Relaxed structures: I4/mmm In(101) on P-6m2 TaN(10-10)

7 cells of In(101) on 8 of TaN(10-10), with [10-1] along [0001]; the film is strained by +1.3% and +0.0% in the plane and −0.9% along its normal. The learned potential PET-MAD placed the film on the substrate, for up to three pairs of terminations. DFT then relaxed up to 6 Å on each side of the interface, with the rest of the substrate held and the rest of the film rigid, and the same atoms of each slab alone.

The interface (In35N40Ta40), relaxed in r2SCAN+rVV10:
115
Lattice="-5.7615 0 0 -2.8808 -11.722 0 0 0 38.4" pbc="T T F"
Ta -5.761 -11.72 7.15
Ta -2.88 -11.72 7.15
Ta -5.761 -8.79 7.15
Ta -2.88 -8.79 7.15
Ta -5.761 -5.859 7.15
Ta -2.88 -5.859 7.15
Ta -5.761 -2.929 7.15
Ta -2.88 -2.929 7.15
N -7.203 -10.255 7.985
N -4.322 -10.255 7.985
N -7.203 -7.325 7.985
N -4.322 -7.325 7.985
N -4.322 -4.394 7.985
N -1.442 -4.394 7.985
N -4.322 -1.464 7.985
N -1.442 -1.464 7.985
Ta -5.76 -10.257 9.668
Ta -2.879 -10.257 9.668
Ta -5.76 -7.326 9.668
Ta -2.879 -7.326 9.668
Ta -5.76 -4.396 9.668
Ta -2.879 -4.396 9.668
Ta -5.76 -1.465 9.668
Ta -2.879 -1.465 9.668
N -7.205 -8.793 10.519
N -4.324 -8.793 10.519
N -4.324 -5.862 10.519
N -1.443 -5.862 10.519
N -4.324 -2.932 10.519
N -1.443 -2.932 10.519
N -4.324 -0.001 10.519
N -1.443 -0.001 10.519
Ta -5.761 -8.791 12.202
Ta -2.881 -8.791 12.202
Ta -5.761 -5.861 12.202
Ta -2.881 -5.861 12.202
Ta -5.761 -2.93 12.202
Ta -2.881 -2.93 12.202
Ta -2.881 0 12.202
Ta 0 0 12.202
N -7.202 -10.257 13.048
N -4.321 -10.257 13.048
N -7.202 -7.326 13.048
N -4.321 -7.326 13.048
N -4.321 -4.396 13.048
N -1.44 -4.396 13.048
N -4.321 -1.465 13.048
N -1.44 -1.465 13.048
Ta -5.762 -10.255 14.747
Ta -2.881 -10.256 14.747
Ta -5.761 -7.325 14.746
Ta -2.881 -7.325 14.746
Ta -5.761 -4.395 14.745
Ta -2.881 -4.395 14.745
Ta -5.761 -1.464 14.747
Ta -2.881 -1.464 14.746
N -7.203 -11.72 15.594
N -7.203 -8.789 15.59
N -4.322 -8.79 15.594
N -4.322 -5.859 15.594
N -1.441 -5.86 15.582
N -4.322 -2.929 15.595
N -1.441 -2.929 15.584
N -1.441 0.001 15.591
Ta -5.765 -8.786 17.298
Ta -2.879 -8.785 17.299
Ta -5.77 -5.855 17.298
Ta -2.873 -5.853 17.297
Ta -5.77 -2.936 17.3
Ta -2.874 -2.935 17.298
Ta -2.881 0 17.298
Ta -0.002 0 17.299
N -1.441 -4.399 17.943
N -4.323 -10.269 17.981
N -7.203 -10.236 17.979
N -7.203 -7.31 17.965
N -4.322 -7.335 17.991
N -4.322 -4.391 17.993
N -1.442 -1.478 17.966
N -4.322 -1.448 17.988
In -4.33 -10.741 20.325
In -7.209 -9.697 20.349
In -4.319 -7.558 20.326
In -7.197 -6.332 20.334
In -4.29 -4.372 20.315
In -1.438 -2.324 20.306
In -4.316 -1.178 20.334
In -4.322 -10.613 23.442
In -7.201 -8.892 23.409
In -4.33 -7.261 23.443
In -1.444 -5.541 23.39
In -4.327 -3.914 23.406
In -1.438 -2.237 23.436
In -4.316 -0.547 23.412
In -8.156 -10.505 26.091
In -5.275 -8.831 26.091
In -2.394 -7.156 26.091
In -5.275 -5.482 26.091
In -2.394 -3.807 26.091
In -5.275 -2.133 26.091
In -2.394 -0.458 26.091
In -6.255 -10.513 28.692
In -3.374 -8.838 28.692
In -6.255 -7.163 28.692
In -3.374 -5.489 28.692
In -6.255 -3.814 28.692
In -3.374 -2.14 28.692
In -0.493 -0.465 28.692
In -4.347 -10.504 31.383
In -7.228 -8.829 31.383
In -4.347 -7.155 31.383
In -1.466 -5.48 31.383
In -4.347 -3.805 31.383
In -1.466 -2.131 31.383
In -4.347 -0.456 31.383

The strained slab of I4/mmm In(101) alone (In35), relaxed in r2SCAN+rVV10:
35
Lattice="-5.7615 0 0 -2.8808 -11.722 0 0 0 24" pbc="T T F"
In -6.247 -10.503 6.651
In -3.366 -8.831 6.654
In -6.247 -7.156 6.657
In -3.368 -5.482 6.656
In -6.249 -3.809 6.654
In -3.369 -2.131 6.653
In -0.487 -0.46 6.651
In -4.296 -10.513 9.366
In -7.178 -8.838 9.368
In -4.297 -7.163 9.368
In -1.417 -5.487 9.369
In -4.298 -3.812 9.367
In -1.417 -2.138 9.367
In -4.297 -0.463 9.366
In -8.12 -10.467 11.989
In -5.239 -8.793 11.989
In -2.359 -7.118 11.989
In -5.239 -5.444 11.989
In -2.359 -3.769 11.989
In -5.239 -2.095 11.989
In -2.359 -0.42 11.989
In -6.219 -10.475 14.59
In -3.338 -8.8 14.59
In -6.219 -7.125 14.59
In -3.338 -5.451 14.59
In -6.219 -3.776 14.59
In -3.338 -2.102 14.59
In -0.458 -0.427 14.59
In -4.312 -10.466 17.281
In -7.192 -8.791 17.281
In -4.312 -7.116 17.281
In -1.431 -5.442 17.281
In -4.312 -3.767 17.281
In -1.431 -2.093 17.281
In -4.312 -0.418 17.281
